Relaxed structures from a DFT study of an O vacancy near the interface of amorphous Al2O3 on amorphous In3GaZn2O8

They can include metastable forms and reference structures, such as a clean host or a free molecule. Learned potentials proposed many of the starting structures, and made any amorphous part.

A reaction's end (Al52Ga10H2In30O157Zn20, charge +2), relaxed in r2SCAN:
271
Lattice="11 0 0 0 11 0 0 0 26.1985" pbc="T T T"
O 0.629 10.309 0.028
In 8.376 3.477 0.248
In 2.426 3.484 0.423
O 7.389 9.345 0.358
In 3.342 6.921 0.639
O 5.479 6.993 0.63
Zn 3.489 0.455 0.719
Zn 6.773 0.124 0.781
O 9.43 5.128 0.927
Ga 5.774 5.126 1.121
O 1.362 7.856 1.107
O 5.949 3.127 1.151
In 9.191 8.987 1.275
O 3.828 5.032 1.437
In 0.221 6.056 1.504
Zn 10.959 2.51 1.642
H 3.043 10.15 1.644
O 9.103 2.252 1.726
Zn 1.3 10.013 1.831
O 3.292 2.041 1.96
O 1.102 3.968 2.281
H 2.474 8.049 2.404
O 9.496 7.353 2.491
O 5.705 10.94 2.453
O 0.801 0.871 2.578
Zn 8.554 5.552 2.645
O 6.634 5.564 2.742
O 3.38 7.775 2.695
O 8.83 10.472 2.659
In 5.401 1.99 2.763
Zn 3.783 4.591 3.278
Ga 2.315 1.551 3.498
Ga 10.334 0.046 3.576
Zn 8.829 2.639 3.58
O 0.672 6.477 3.639
O 0.327 9.439 3.57
In 4.328 9.515 3.57
O 7.161 1.789 3.961
O 9.462 4.416 4.041
O 6.156 8.742 4.082
O 4.745 3.29 4.196
Ga 10.253 7.65 4.191
In 7.264 10.556 4.249
O 3.381 0.254 4.317
In 0.637 4.367 4.321
Zn 2.405 7.029 4.446
In 6.538 6.737 4.608
O 10.041 1.457 4.652
O 2.76 5.202 4.774
O 1.785 2.58 4.924
O 8.609 7.072 5.091
O 3.065 8.632 5.226
Zn 1.295 9.466 5.33
O 8.854 10.098 5.628
In 6.3 2.745 5.659
O 6.895 4.876 5.693
O 10.936 8.081 5.894
O 6.226 0.352 5.966
Zn 4.206 0.464 6.1
In 9.007 4.877 6.124
O 5.163 6.826 6.219
In 3.09 3.921 6.336
O 0.203 4.84 6.295
In 9.236 0.965 6.549
Zn 1.197 1.567 6.569
O 4.467 2.344 6.627
O 8.12 2.839 6.753
O 1.167 10.629 6.827
In 8.93 8.345 6.926
Zn 0.419 6.548 7.12
In 3.983 8.186 7.171
Zn 5.888 5.409 7.322
O 10.621 2.079 7.494
O 4.271 10.245 7.64
O 9.419 6.333 7.68
O 2.123 2.79 7.804
O 1.856 7.716 7.856
O 7.153 8.666 7.984
In 6.433 10.701 8.012
O 4.171 4.704 8.09
Ga 0.975 9.423 8.19
O 8.378 0.475 8.415
In 4.01 2.5 8.742
O 10.222 9.04 8.727
O 5.961 1.669 8.893
In 7.785 2.732 8.873
O 6.838 4.785 8.921
In 0.377 2.98 9.175
Zn 8.648 5.555 9.3
O 4.418 7.979 9.267
O 9.433 3.802 9.736
Zn 2.296 7.471 9.83
O 1.827 9.604 9.824
In 3.964 10.065 9.89
O 3.283 1.034 10.036
In 6.588 8.146 9.96
In 4.838 5.187 10.086
O 6.094 10.194 10.177
In 9.232 0.064 10.257
O 10.877 1.258 10.345
Ga 10.185 8.014 10.328
O 1.857 3.708 10.415
O 8.523 7.175 10.411
O 0.547 6.856 10.598
Zn 1.516 0.38 10.685
O 4.645 3.223 10.719
Zn 5.946 1.582 10.921
O 7.937 1.657 10.895
O 3.22 6.29 11.077
O 6.029 6.476 11.188
O 9.865 9.48 11.498
Ga 3.02 2.716 11.597
In 9.181 2.958 11.911
In 1.444 5.284 11.858
O 3.721 9.528 12.011
Zn 7.881 6.386 12.164
O 2.087 1.269 12.333
In 4.49 7.473 12.322
O 10.826 4.008 12.418
O 7.915 4.531 12.594
O 5.266 1.242 12.687
O 6.245 8.595 12.657
Zn 5.484 10.357 12.819
O 2.905 4.056 12.863
O 9.985 1.384 13.274
Ga 9.915 8.966 13.298
O 8.692 7.573 13.496
Ga 0.804 1.446 13.596
O 0.618 8.385 13.711
In 2.439 9.497 13.651
O 0.919 5.663 14.028
O 3.384 7.564 14.015
Al 10.933 4.242 14.146
Ga 5.869 2.075 14.189
O 5.663 3.917 14.252
Al 7.507 4.235 14.289
O 7.687 2.425 14.44
Zn 3.828 4.501 14.383
In 7.122 8.527 14.572
O 1.269 10.962 14.583
O 0.881 2.886 14.735
O 6.336 10.476 14.663
O 9.388 9.936 14.807
Al 0.74 7.105 14.938
O 9.41 4.528 14.996
In 9.124 1.093 15.213
O 7.252 5.734 15.346
O 3.038 9.428 15.732
O 10.193 7.276 15.844
O 5.223 1.604 15.917
O 4.025 5.798 15.901
Al 8.95 5.996 15.935
Al 3.619 7.673 15.855
O 5.599 7.718 15.935
O 1.897 6.923 16.228
Al 6.125 0.099 16.274
O 2.972 3.553 16.276
Al 9.746 8.979 16.299
Al 1.776 10.556 16.274
Al 5.746 5.886 16.386
Al 1.181 2.671 16.491
O 8.061 8.492 16.619
O 10.347 2.096 16.709
Al 2.351 5.224 16.68
O 7.803 0.428 16.796
O 2.003 1.176 16.893
Al 4.513 2.904 16.941
O 0.243 9.758 16.959
O 0.607 4.342 17.058
O 5.709 4.217 17.23
Al 9.746 3.616 17.427
O 5.475 9.898 17.388
O 8.862 5.198 17.517
Al 6.511 8.323 17.474
O 8.011 2.923 17.845
O 3.829 7.809 17.843
O 6.599 6.451 17.965
Al 7.244 4.501 18.113
O 2.543 10.306 18.242
Al 7.891 1.266 18.347
Al 4.051 9.467 18.315
O 4.162 2.062 18.435
O 2.513 5.35 18.434
Al 2.498 1.182 18.714
Al 0.791 9.679 18.697
O 1.392 2.624 18.843
Al 2.664 7.019 18.9
Al 1.076 4.428 19.074
O 6.441 0.659 19.192
O 10.15 3.556 19.238
O 1.287 8.052 19.172
O 6.801 8.614 19.234
O 10.123 9.159 19.329
O 9.284 0.953 19.404
O 0.007 5.802 19.5
O 0.736 0.269 19.604
Al 10.849 1.918 19.568
Al 7.199 6.89 19.664
Al 5.015 1.592 19.937
O 7.486 4.785 19.883
Al 10.632 7.499 19.926
Al 9.405 5.104 20.025
O 8.893 6.873 20.062
O 4.51 9.443 20.114
Al 6.358 10.07 20.269
Al 9.457 10.43 20.303
O 3.323 0.93 20.411
O 3.425 6.853 20.481
O 5.916 6.469 20.834
O 5.847 2.912 20.918
O 1.818 4.396 20.884
O 7.938 10.252 21.095
Al 4.802 7.847 21.19
O 0.391 1.999 21.319
Al 6.098 4.727 21.259
O 5.53 0.418 21.423
Al 0.911 0.285 21.498
Al 3.746 10.514 21.492
Al 2.939 5.579 21.578
O 0.112 7.495 21.647
O 2.02 9.907 21.57
O 9.744 4.774 21.77
O 10.366 10.509 21.803
O 6.125 8.807 21.964
Al 1.359 3.199 22.088
Al 6.395 1.785 22.216
O 4.371 4.69 22.172
Al 1.666 8.239 22.367
O 3.628 8.376 22.5
Al 0.162 5.857 22.561
Al 7.533 9.513 22.634
O 8.092 2.171 22.7
O 7.121 4.813 22.804
O 1.947 6.422 22.762
O 2.803 2.522 22.916
Al 8.683 3.9 22.884
O 0.714 4.183 23.345
O 3.918 10.947 23.347
O 1.038 0.554 23.486
Al 4.157 3.506 23.468
O 8.953 8.88 23.479
Al 10.4 10.015 23.469
O 5.555 2.402 23.663
O 7.012 10.944 23.669
O 0.716 8.873 23.845
Al 2.673 1.04 23.859
O 10.275 6.098 24.108
Al 4.119 7.923 24.096
Al 8.286 1.171 24.202
Al 6.546 5.705 24.247
O 5.007 6.455 24.161
Al 5.35 10.749 24.362
O 9.285 3.685 24.528
Al 9.278 7.451 24.53
O 9.792 0.355 24.565
O 5.322 9.053 24.838
Al 10.938 4.4 24.91
O 7.575 7.042 24.881
O 4.048 3.51 25.248
O 2.771 8.075 25.229
Al 0.488 0.887 25.27
O 2.363 1.229 25.562
O 7.418 1.746 25.628
Al 5.687 2.632 25.566
O 6.595 4.524 25.581
Al 0.988 8.599 25.609
O 5.133 0.744 25.841
Al 6.431 8.075 25.828
O 0.299 2.623 25.859
O 10.181 8.091 25.899
O 1.213 5.159 26.005

A reaction's end (Al52Ga10H2In30O157Zn20, charge +2), relaxed in r2SCAN:
271
Lattice="11 0 0 0 11 0 0 0 26.1985" pbc="T T T"
O 7.543 9.474 0.257
O 0.381 10 0.289
H 3.625 9.885 0.44
In 8.327 3.468 0.468
Zn 3.513 0.936 0.551
Zn 6.834 0.181 0.732
In 2.562 3.932 0.674
O 5.613 7.204 0.739
In 3.482 7.282 0.907
O 1.318 7.548 0.984
H 4.067 10.019 1.04
Ga 5.865 5.31 1.094
In 9.398 9.121 1.082
O 6.061 3.235 1.173
O 8.999 5.184 1.309
In 10.927 6.019 1.35
O 3.95 5.295 1.52
Zn 0.15 2.434 1.607
O 9.293 2.238 1.813
O 3.345 2.195 1.936
Zn 1.372 9.226 2.073
O 1.027 4.087 2.209
O 9.586 7.509 2.395
O 5.751 10.966 2.42
O 0.973 0.864 2.537
O 3.158 8.462 2.62
In 5.557 2.003 2.728
O 8.939 10.471 2.659
O 6.42 5.612 2.934
Zn 8.496 5.716 3.119
Ga 10.483 0.114 3.431
Ga 2.402 1.648 3.489
Zn 4.546 4.925 3.512
O 0.696 6.589 3.615
Zn 9.034 2.623 3.675
O 0.35 9.457 3.704
In 4.397 9.652 3.787
O 7.313 1.804 3.963
Ga 10.296 7.772 4.135
O 4.815 3.183 4.161
Zn 2.485 7.184 4.208
O 6.197 8.819 4.211
O 9.628 4.39 4.288
In 0.837 4.582 4.267
In 7.383 10.599 4.251
O 3.363 0.353 4.384
O 3.075 5.395 4.612
O 10.198 1.346 4.733
O 1.822 2.738 4.839
In 6.55 6.85 4.841
O 8.63 7.121 4.889
O 3.034 8.694 5.314
Zn 1.268 9.522 5.495
In 6.26 2.7 5.645
O 6.993 4.864 5.778
O 8.744 10.098 5.799
O 6.124 0.373 5.906
O 10.887 8.101 5.927
Zn 4.146 0.595 6.183
O 0.973 4.974 6.344
Zn 1.055 1.778 6.389
In 2.941 4.134 6.407
In 9.133 4.416 6.35
O 5.164 6.819 6.369
O 4.386 2.499 6.621
In 9.394 0.896 6.665
O 7.972 2.626 6.816
In 8.956 8.259 6.91
O 0.788 10.801 6.888
Zn 0.511 6.624 7.095
O 10.458 2.697 7.181
In 3.928 8.208 7.214
Zn 5.887 5.312 7.358
O 9.517 6.114 7.576
O 4.25 10.285 7.66
O 2.061 2.652 7.817
O 1.836 7.872 7.898
O 7.16 8.606 7.922
In 6.479 10.682 7.93
O 4.115 4.735 8.149
Ga 0.886 9.543 8.266
O 8.416 0.478 8.478
In 3.974 2.507 8.716
O 10.181 8.948 8.726
O 5.91 1.611 8.889
In 7.712 2.686 8.936
O 6.841 4.733 8.961
In 0.353 3.008 9.106
Zn 8.659 5.513 9.276
O 4.406 8 9.294
O 9.403 3.746 9.781
O 10.916 1.093 9.912
Zn 2.244 7.535 9.866
In 6.572 8.114 9.89
O 1.821 9.643 9.857
In 3.993 10.085 9.887
O 3.339 1.055 10.092
In 4.772 5.205 10.111
O 6.147 10.163 10.126
Ga 10.147 8 10.347
In 9.185 0.096 10.373
O 1.794 3.723 10.415
O 8.502 7.131 10.373
Zn 1.527 0.429 10.645
O 0.516 6.862 10.638
O 4.622 3.237 10.709
Zn 5.853 1.543 10.905
O 7.881 1.666 10.96
O 3.171 6.32 11.086
O 6.005 6.483 11.169
O 9.833 9.469 11.517
Ga 2.989 2.738 11.571
In 1.398 5.285 11.877
In 9.087 3.016 11.975
O 3.733 9.537 12.008
Zn 7.828 6.432 12.162
O 2.008 1.314 12.283
In 4.481 7.48 12.312
O 10.77 4.008 12.474
O 5.248 1.222 12.697
O 7.887 4.596 12.666
O 6.242 8.573 12.683
O 2.892 4.069 12.846
Zn 5.479 10.338 12.846
O 9.961 1.332 13.198
Ga 9.905 8.954 13.317
O 8.685 7.564 13.508
Ga 0.772 1.437 13.586
In 2.429 9.47 13.628
O 0.606 8.368 13.712
O 3.369 7.545 14.001
O 0.901 5.653 14.053
Ga 5.868 2.052 14.189
Al 10.917 4.237 14.204
O 5.642 3.893 14.283
Al 7.46 4.239 14.336
O 7.698 2.425 14.396
Zn 3.802 4.478 14.386
O 1.272 10.949 14.546
In 7.115 8.517 14.591
O 0.868 2.859 14.73
O 6.335 10.472 14.671
O 9.376 9.926 14.821
Al 0.728 7.102 14.952
O 9.416 4.487 15.133
In 9.118 1.073 15.188
O 7.244 5.726 15.386
O 3.053 9.42 15.702
Al 3.61 7.665 15.844
O 5.231 1.595 15.919
O 4.009 5.796 15.89
O 10.186 7.275 15.86
O 5.586 7.711 15.938
Al 8.928 6.019 15.996
O 1.893 6.931 16.23
Al 1.795 10.548 16.238
Al 6.116 0.085 16.286
O 2.973 3.55 16.252
Al 9.739 8.976 16.322
Al 5.717 5.888 16.404
Al 1.195 2.656 16.495
O 8.054 8.455 16.627
O 10.348 2.068 16.681
Al 2.338 5.223 16.668
O 7.803 0.414 16.773
O 2.045 1.162 16.846
Al 4.509 2.901 16.929
O 0.266 9.746 16.91
O 0.61 4.347 16.994
O 5.688 4.219 17.227
Al 9.734 3.631 17.318
O 5.472 9.877 17.395
Al 6.499 8.302 17.489
O 8.854 5.223 17.58
O 7.996 2.934 17.771
O 3.825 7.782 17.857
O 6.565 6.449 17.976
Al 7.218 4.497 18.114
O 2.558 10.294 18.21
Al 7.882 1.282 18.307
Al 4.048 9.438 18.321
O 4.168 2.077 18.431
O 2.508 5.329 18.423
Al 0.799 9.653 18.642
Al 2.517 1.172 18.675
O 1.39 2.606 18.755
Al 2.66 6.991 18.922
Al 1.061 4.407 19.046
O 6.43 0.68 19.145
O 10.162 3.534 19.133
O 1.289 8.044 19.158
O 6.78 8.601 19.247
O 10.097 9.127 19.22
O 9.276 0.927 19.34
O 0.009 5.796 19.438
O 0.734 0.239 19.522
Al 10.836 1.892 19.483
Al 7.171 6.867 19.688
Al 5.032 1.629 19.945
O 7.443 4.789 19.871
Al 9.39 5.077 19.909
Al 10.615 7.482 19.881
O 8.881 6.854 20.026
O 4.494 9.434 20.123
Al 6.334 10.087 20.242
Al 9.415 10.385 20.213
O 3.307 0.957 20.384
O 3.382 6.827 20.526
O 1.816 4.345 20.872
O 5.888 6.466 20.879
O 5.849 2.923 20.961
O 7.913 10.263 21.046
O 0.393 1.936 21.231
Al 4.772 7.841 21.249
Al 6.104 4.714 21.307
Al 0.884 0.218 21.395
O 5.536 0.455 21.377
Al 3.759 10.562 21.44
O 2.046 9.886 21.545
O 9.785 4.668 21.599
Al 2.893 5.546 21.629
O 0.093 7.485 21.602
O 10.351 10.422 21.69
Al 1.327 3.127 22.039
O 6.082 8.854 22.004
Al 6.47 1.786 22.274
O 4.308 4.659 22.267
Al 1.647 8.185 22.35
Al 0.044 5.794 22.476
O 3.567 8.279 22.557
Al 7.5 9.621 22.627
O 8.132 2.349 22.717
O 7.123 4.906 22.835
O 1.814 6.336 22.788
O 2.701 2.429 23.004
Al 8.791 4.176 22.995
O 0.584 4.059 23.294
O 3.943 10.942 23.269
O 0.901 0.427 23.4
O 8.914 8.931 23.442
Al 10.398 10.025 23.386
Al 4.069 3.43 23.523
O 7.018 0.139 23.576
O 5.548 2.458 23.686
O 9.726 5.91 23.715
Al 2.547 0.833 23.783
O 0.683 8.825 23.838
Al 8.472 1.466 24.246
Al 6.465 5.783 24.238
Al 4.115 8.008 24.172
O 4.917 6.5 24.278
Al 5.379 10.868 24.31
Al 9.166 7.407 24.369
O 9.773 0.286 24.61
O 9.314 3.403 24.646
O 7.486 7.122 24.841
O 5.357 9.168 24.837
Al 0.068 3.772 24.919
O 3.958 3.413 25.339
O 2.8 8.194 25.328
Al 0.466 0.545 25.379
O 2.285 0.504 25.459
Al 5.739 2.719 25.562
O 6.544 4.598 25.564
Al 0.943 8.397 25.571
O 7.465 1.8 25.688
O 5.195 0.867 25.795
O 0.455 2.279 25.844
O 10.175 7.761 25.769
Al 6.505 8.224 25.824
O 0.913 4.947 25.927

A reaction's end (Al52Ga10H2In30O157Zn20, charge +2), relaxed in r2SCAN:
271
Lattice="11 0 0 0 11 0 0 0 26.1985" pbc="T T T"
O 0.29 10.118 0.154
O 7.579 9.709 0.334
In 8.24 3.624 0.354
Zn 3.484 0.332 0.668
In 2.679 3.747 0.719
O 5.619 7.438 0.767
Zn 8.064 0.595 0.947
O 6.1 3.093 1.045
In 3.437 7.343 0.952
In 9.449 9.084 1.046
Ga 5.867 5.587 1.116
O 1.321 7.858 1.093
In 10.966 6.21 1.311
O 9.31 4.957 1.491
O 3.992 5.287 1.456
O 9.11 2.12 1.646
Zn 0.032 2.324 1.567
H 3.081 10.01 1.587
H 6.047 10.269 1.778
O 3.439 1.924 1.854
Zn 1.415 9.78 1.908
O 9.515 7.511 2.349
O 1.337 3.49 2.377
O 0.885 0.725 2.541
O 5.649 10.747 2.524
In 5.503 1.902 2.577
O 8.905 10.511 2.572
O 6.463 5.604 2.908
O 3.63 7.752 2.918
Zn 8.524 5.6 3.149
Ga 2.358 1.662 3.401
Zn 4.455 4.872 3.432
O 0.623 6.39 3.494
Ga 10.432 10.993 3.537
Zn 8.938 2.522 3.591
O 0.337 9.362 3.636
O 7.232 1.656 3.841
In 4.253 9.463 3.822
O 4.854 3.134 4.039
Ga 10.296 7.671 4.069
In 0.806 4.393 4.232
Zn 2.421 7.002 4.23
O 3.347 0.287 4.322
O 9.606 4.214 4.276
O 6.136 8.806 4.386
In 7.32 10.524 4.357
O 2.98 5.198 4.612
O 10.075 1.309 4.702
In 6.509 6.792 4.803
O 8.62 7.008 4.816
O 1.8 2.566 4.915
O 2.899 8.588 5.34
Zn 1.186 9.448 5.471
In 6.245 2.673 5.564
O 6.986 4.803 5.745
O 8.828 10.016 5.729
O 10.873 7.973 5.859
O 6.162 0.388 5.959
Zn 4.146 0.546 6.105
In 9.164 4.326 6.34
O 0.865 4.868 6.313
O 5.09 6.716 6.314
In 2.88 4.043 6.41
Zn 1.085 1.653 6.471
O 4.379 2.451 6.581
In 9.379 0.832 6.673
O 7.956 2.568 6.776
In 8.948 8.16 6.861
O 0.721 10.716 6.879
Zn 0.5 6.535 7.08
O 10.456 2.593 7.211
In 3.899 8.14 7.179
Zn 5.854 5.236 7.315
O 9.488 6.048 7.555
O 4.243 10.225 7.604
O 7.148 8.549 7.846
O 2.052 2.603 7.864
O 1.794 7.789 7.899
In 6.455 10.637 7.949
O 4.084 4.672 8.133
Ga 0.859 9.464 8.261
O 8.402 0.426 8.484
In 3.986 2.451 8.693
O 10.154 8.866 8.688
O 5.907 1.57 8.911
In 7.699 2.649 8.907
O 6.811 4.693 8.933
In 0.33 2.973 9.131
O 4.393 7.926 9.244
Zn 8.626 5.471 9.258
O 9.376 3.712 9.776
In 6.555 8.031 9.806
O 1.808 9.597 9.838
O 10.915 1.054 9.93
Zn 2.2 7.493 9.861
In 3.988 10.017 9.852
O 3.36 0.984 10.055
In 4.721 5.195 10.08
O 6.141 10.07 10.089
Ga 10.105 7.97 10.335
In 9.167 0.094 10.4
O 1.751 3.74 10.428
O 8.471 7.088 10.355
Zn 1.553 0.405 10.619
O 4.578 3.223 10.699
O 0.476 6.844 10.653
Zn 5.817 1.56 10.917
O 7.857 1.659 10.964
O 3.143 6.312 11.085
O 5.975 6.456 11.146
O 9.805 9.441 11.504
Ga 2.954 2.778 11.576
In 1.36 5.296 11.897
In 9.053 3.013 11.991
O 3.736 9.515 11.987
Zn 7.793 6.445 12.166
O 2.006 1.33 12.253
In 4.472 7.457 12.307
O 10.739 4.003 12.494
O 5.253 1.2 12.705
O 7.874 4.61 12.682
O 6.228 8.538 12.713
Zn 5.482 10.313 12.842
O 2.879 4.096 12.856
O 9.963 1.32 13.188
Ga 9.905 8.946 13.311
O 8.685 7.559 13.511
Ga 0.775 1.446 13.567
In 2.437 9.466 13.616
O 0.609 8.374 13.707
O 3.366 7.542 14
O 0.879 5.66 14.057
Ga 5.879 2.04 14.189
Al 10.904 4.238 14.222
O 5.639 3.881 14.295
O 7.71 2.43 14.383
Al 7.451 4.245 14.351
Zn 3.804 4.479 14.397
O 1.296 10.962 14.524
In 7.122 8.521 14.6
O 0.866 2.859 14.726
O 6.352 10.483 14.67
O 9.383 9.929 14.815
Al 0.732 7.112 14.954
In 9.135 1.082 15.187
O 9.412 4.488 15.17
O 7.241 5.734 15.396
O 3.068 9.433 15.689
Al 3.618 7.677 15.842
O 5.246 1.604 15.926
O 4.018 5.808 15.896
O 10.194 7.288 15.863
O 5.593 7.723 15.947
Al 8.924 6.044 16.007
O 2.982 3.564 16.248
O 1.902 6.945 16.227
Al 1.813 10.567 16.219
Al 6.135 0.097 16.287
Al 9.752 8.99 16.321
Al 5.719 5.903 16.421
Al 1.198 2.674 16.496
O 8.068 8.458 16.629
O 10.352 2.092 16.685
Al 2.342 5.237 16.67
O 7.822 0.432 16.774
O 2.046 1.179 16.838
Al 4.521 2.917 16.927
O 0.283 9.768 16.893
O 0.619 4.373 16.974
O 5.694 4.237 17.246
Al 9.74 3.668 17.305
O 5.491 9.894 17.397
Al 6.511 8.317 17.494
O 8.859 5.259 17.596
O 8.005 2.968 17.773
O 3.838 7.802 17.855
O 6.571 6.467 17.991
Al 7.226 4.526 18.136
O 2.579 10.315 18.197
Al 7.899 1.315 18.301
Al 4.064 9.459 18.319
O 4.17 2.092 18.426
O 2.515 5.35 18.426
Al 0.82 9.684 18.624
Al 2.516 1.192 18.669
O 1.406 2.645 18.74
Al 2.67 7.014 18.917
O 6.445 0.718 19.14
O 10.178 3.572 19.13
Al 1.07 4.436 19.058
O 1.302 8.072 19.134
O 6.801 8.626 19.246
O 10.116 9.164 19.2
O 9.299 0.967 19.331
O 0.021 5.829 19.44
O 0.77 0.286 19.493
Al 10.855 1.936 19.48
Al 7.192 6.895 19.698
Al 5.035 1.662 19.937
O 7.464 4.824 19.896
Al 9.407 5.108 19.922
Al 10.636 7.519 19.871
O 8.901 6.891 20.043
O 4.51 9.467 20.118
Al 6.353 10.117 20.235
Al 9.443 10.425 20.194
O 3.306 0.987 20.389
O 3.394 6.861 20.522
O 1.809 4.389 20.896
O 5.907 6.503 20.889
O 5.849 2.973 20.957
O 7.942 10.299 21.03
O 0.432 1.985 21.225
Al 4.786 7.875 21.242
Al 0.948 0.269 21.363
O 5.55 0.494 21.367
Al 6.11 4.767 21.351
Al 3.775 10.594 21.44
O 2.073 9.9 21.521
O 9.812 4.688 21.613
Al 2.914 5.578 21.631
O 0.138 7.531 21.581
O 10.405 10.479 21.647
O 6.109 8.886 21.969
Al 1.325 3.181 22.085
Al 6.458 1.842 22.243
O 4.338 4.695 22.261
Al 1.688 8.219 22.34
Al 0.075 5.848 22.46
O 3.604 8.292 22.571
Al 7.531 9.621 22.593
O 8.126 2.389 22.725
O 1.843 6.377 22.79
O 7.127 4.964 22.91
O 2.732 2.501 23.013
Al 8.808 4.25 23.026
Al 10.458 10.075 23.331
O 3.944 10.966 23.257
O 0.955 0.48 23.377
O 0.612 4.128 23.359
O 8.977 8.998 23.398
Al 4.118 3.483 23.541
O 7.025 0.11 23.557
O 5.555 2.424 23.698
O 9.748 6.035 23.655
Al 2.601 0.915 23.812
O 0.72 8.874 23.822
Al 8.362 1.328 24.133
Al 4.138 7.975 24.19
Al 6.542 5.911 24.321
O 4.937 6.47 24.305
Al 9.213 7.501 24.336
Al 5.373 10.851 24.313
O 9.77 0.337 24.508
O 9.315 3.684 24.693
O 7.524 7.336 24.841
O 5.362 9.166 24.8
Al 0.071 3.897 24.996
Al 0.456 0.652 25.271
O 4.033 3.429 25.333
O 2.801 8.159 25.323
O 2.259 0.686 25.483
O 7.496 1.8 25.592
Al 5.63 2.438 25.605
Al 0.993 8.504 25.566
O 5.077 0.74 25.802
O 0.328 2.334 25.828
O 6.745 4.962 25.798
O 10.25 7.743 25.76
Al 6.555 8.43 25.867
O 0.999 4.937 26.127
